Relaxed crystal structures

ScMoO2 (C2/c), relaxed in r2SCAN+U:
{"group": "C2/c", "cell": {"a": 12.768, "b": 3.187, "c": 5.553, "beta": 98.29}, "sites": [["Sc", "4c", 0.25, 0.25, 0], ["Mo", "4e", 0, 0.2039, 0.25], ["O", "8f", 0.1681, 0.2461, 0.3057]]}

In3MoO6 (R3), relaxed in r2SCAN+U:
{"group": "R3", "cell": {"a": 5.493, "c": 14.496}, "sites": [["In", "3a", 0, 0, 0.358], ["In", "3a", 0, 0, 0.641], ["In", "3a", 0, 0, 0.8535], ["Mo", "3a", 0, 0, 0.1474], ["O", "9b", 0.2938, -0.0026, 0.2455], ["O", "9b", 0.6975, 0.993, 0.7465]]}

In3MoO6 (R3), relaxed in HSEsol:
{"group": "R3", "cell": {"a": 5.432, "c": 14.297}, "sites": [["In", "3a", 0, 0, 0.358], ["In", "3a", 0, 0, 0.6404], ["In", "3a", 0, 0, 0.8535], ["Mo", "3a", 0, 0, 0.1473], ["O", "9b", 0.292, -0.0036, 0.2447], ["O", "9b", 0.6949, 0.9903, 0.7464]]}

CdInMoO4 (Imma), relaxed in r2SCAN+U:
{"group": "Imma", "cell": {"a": 6.488, "b": 6.347, "c": 9.274}, "sites": [["Cd", "4e", 0, 0.25, 0.1234], ["Mo", "4b", 0, 0, 0.5], ["In", "4d", 0.25, 0.25, 0.75], ["O", "8h", 0, 0.9772, 0.2686], ["O", "8i", 0.2761, 0.25, 0.9845]]}

CdInSnMoO6 (R3), relaxed in r2SCAN+U:
{"group": "R3", "cell": {"a": 5.514, "c": 14.246}, "sites": [["Cd", "3a", 0, 0, 0.363], ["Sn", "3a", 0, 0, 0.636], ["In", "3a", 0, 0, 0.8491], ["Mo", "3a", 0, 0, 0.1396], ["O", "9b", 0.2987, 0.973, 0.2325], ["O", "9b", 0.6982, 0.9645, 0.7345]]}

MgInMoO4 (Imma), relaxed in r2SCAN+U:
{"group": "Imma", "cell": {"a": 6.219, "b": 6.157, "c": 8.942}, "sites": [["In", "4e", 0, 0.25, 0.1302], ["Mo", "4b", 0, 0, 0.5], ["Mg", "4d", 0.25, 0.25, 0.75], ["O", "8h", 0, 0.9771, 0.2627], ["O", "8i", 0.2616, 0.25, 0.9855]]}

ZnInMoO4 (Imma), relaxed in r2SCAN+U:
{"group": "Imma", "cell": {"a": 6.228, "b": 6.17, "c": 9.015}, "sites": [["In", "4e", 0, 0.25, 0.131], ["Mo", "4b", 0, 0, 0.5], ["Zn", "4d", 0.25, 0.25, 0.75], ["O", "8h", 0, 0.9782, 0.2642], ["O", "8i", 0.2624, 0.25, 0.9893]]}

CdInSnMoO6 (R3), relaxed in r2SCAN+U:
{"group": "R3", "cell": {"a": 5.488, "c": 14.428}, "sites": [["In", "3a", 0, 0, 0.355], ["Sn", "3a", 0, 0, 0.6462], ["Cd", "3a", 0, 0, 0.8667], ["Mo", "3a", 0, 0, 0.1439], ["O", "9b", 0.2712, 0.9573, 0.2434], ["O", "9b", 0.6912, 0.9817, 0.7371]]}

ZnInMoO4 (Imma), relaxed in r2SCAN+U:
{"group": "Imma", "cell": {"a": 6.348, "b": 6.091, "c": 8.959}, "sites": [["Zn", "4e", 0, 0.25, 0.1232], ["Mo", "4b", 0, 0, 0.5], ["In", "4d", 0.25, 0.25, 0.75], ["O", "8h", 0, 0.9913, 0.2608], ["O", "8i", 0.2601, 0.25, 0.994]]}

ZnGaMoO4 (R3m), relaxed in r2SCAN+U:
{"group": "R3m", "cell": {"a": 3.282, "c": 25.697}, "sites": [["Mo", "3a", 0, 0, 0], ["Ga", "3a", 0, 0, 0.2162], ["Zn", "3a", 0, 0, 0.783], ["O", "3a", 0, 0, 0.2927], ["O", "3a", 0, 0, 0.7065], ["O", "3a", 0, 0, 0.1393], ["O", "3a", 0, 0, 0.8824]]}

CdGaMoO4 (R3m), relaxed in r2SCAN+U:
{"group": "R3m", "cell": {"a": 3.36, "c": 26.799}, "sites": [["Mo", "3a", 0, 0, 0], ["Ga", "3a", 0, 0, 0.2239], ["Cd", "3a", 0, 0, 0.7842], ["O", "3a", 0, 0, 0.2976], ["O", "3a", 0, 0, 0.7033], ["O", "3a", 0, 0, 0.1521], ["O", "3a", 0, 0, 0.8921]]}

Zn2GaMoO5 (R3m), relaxed in r2SCAN+U:
{"group": "R3m", "cell": {"a": 3.28, "c": 33.379}, "sites": [["Mo", "3a", 0, 0, 0], ["Ga", "3a", 0, 0, 0.1667], ["Zn", "3a", 0, 0, 0.4228], ["Zn", "3a", 0, 0, 0.5773], ["O", "3a", 0, 0, 0.3642], ["O", "3a", 0, 0, 0.6359], ["O", "3a", 0, 0, 0.1077], ["O", "3a", 0, 0, 0.2257], ["O", "3a", 0, 0, 0.5]]}

Zn2InMoO5 (R3m), relaxed in r2SCAN+U:
{"group": "R3m", "cell": {"a": 3.428, "c": 33.601}, "sites": [["Mo", "3a", 0, 0, 0], ["In", "3a", 0, 0, 0.1666], ["Zn", "3a", 0, 0, 0.4191], ["Zn", "3a", 0, 0, 0.581], ["O", "3a", 0, 0, 0.361], ["O", "3a", 0, 0, 0.639], ["O", "3a", 0, 0, 0.1016], ["O", "3a", 0, 0, 0.2314], ["O", "3a", 0, 0, 0.4994]]}

MnInMoO4 (Imma), relaxed in r2SCAN+U:
{"group": "Imma", "cell": {"a": 6.295, "b": 6.294, "c": 9.062}, "sites": [["In", "4e", 0, 0.25, 0.1334], ["Mo", "4b", 0, 0, 0.5], ["Mn", "4d", 0.25, 0.25, 0.75], ["O", "8h", 0, 0.9835, 0.2651], ["O", "8i", 0.2661, 0.25, 0.9961]]}

In3MoO6 (Ia-3), relaxed in r2SCAN+U:
{"group": "Ia-3", "cell": {"a": 10.114}, "sites": [["Mo", "8b", 0.25, 0.25, 0.25], ["In", "24d", 0.4681, 0, 0.25], ["O", "48e", 0.3888, 0.1543, 0.3798]]}

In3MoO6 (Ibca), relaxed in r2SCAN+U:
{"group": "Ibca", "cell": {"a": 9.981, "b": 10.212, "c": 10.196}, "sites": [["In", "8b", 0.25, 0.25, 0.25], ["Mo", "8c", 0.4631, 0, 0.25], ["In", "8d", 0.25, 0.4654, 0], ["In", "8e", 0, 0.25, 0.4656], ["O", "16f", 0.3946, 0.1538, 0.3815], ["O", "16f", 0.385, 0.3893, 0.1532], ["O", "16f", 0.1573, 0.385, 0.3852]]}

In3MoO6 (P1), relaxed in r2SCAN+U:
{"group": "P1", "cell": {"a": 3.309, "b": 6.21, "c": 6.79, "alpha": 106.14, "beta": 92.38, "gamma": 100.25}, "sites": [["In", "1a", 0, 0, 0], ["In", "1a", 0.0851, 0.5072, 0.6307], ["In", "1a", 0.3918, 0.949, 0.4953], ["Mo", "1a", 0.6947, 0.5624, 0.1384], ["O", "1a", 0.2007, 0.6478, 0.9571], ["O", "1a", 0.2115, 0.5683, 0.3415], ["O", "1a", 0.5179, 0.3004, 0.6018], ["O", "1a", 0.5645, 0.2038, 0.0185], ["O", "1a", 0.8618, 0.9251, 0.2802], ["O", "1a", 0.8747, 0.8469, 0.6737]]}

Zn2GaMoO5 (P63/mmc), relaxed in r2SCAN+U:
{"group": "P6_3/mmc", "cell": {"a": 3.28, "c": 22.265}, "sites": [["Mo", "2a", 0, 0, 0], ["Ga", "2b", 0, 0, 0.25], ["Zn", "4f", "1/3", "2/3", 0.1342], ["O", "4f", "1/3", "2/3", 0.0463], ["O", "4e", 0, 0, 0.1616], ["O", "2c", "1/3", "2/3", 0.25]]}

Zn2GaMoO5 (P3m1), relaxed in r2SCAN+U:
{"group": "P3m1", "cell": {"a": 3.268, "c": 11.196}, "sites": [["Mo", "1a", 0, 0, 0], ["Zn", "1b", "1/3", "2/3", 0.2679], ["Zn", "1a", 0, 0, 0.4991], ["Ga", "1c", "2/3", "1/3", 0.7301], ["O", "1b", "1/3", "2/3", 0.0923], ["O", "1a", 0, 0, 0.3222], ["O", "1c", "2/3", "1/3", 0.5533], ["O", "1a", 0, 0, 0.7293], ["O", "1c", "2/3", "1/3", 0.9062]]}

Zn2GaMoO5 (P3m1), relaxed in r2SCAN:
{"group": "P3m1", "cell": {"a": 3.24, "c": 11.296}, "sites": [["Mo", "1a", 0, 0, 0], ["Zn", "1b", "1/3", "2/3", 0.2671], ["Zn", "1a", 0, 0, 0.498], ["Ga", "1c", "2/3", "1/3", 0.7297], ["O", "1b", "1/3", "2/3", 0.0932], ["O", "1a", 0, 0, 0.3229], ["O", "1c", "2/3", "1/3", 0.554], ["O", "1a", 0, 0, 0.7298], ["O", "1c", "2/3", "1/3", 0.9058]]}
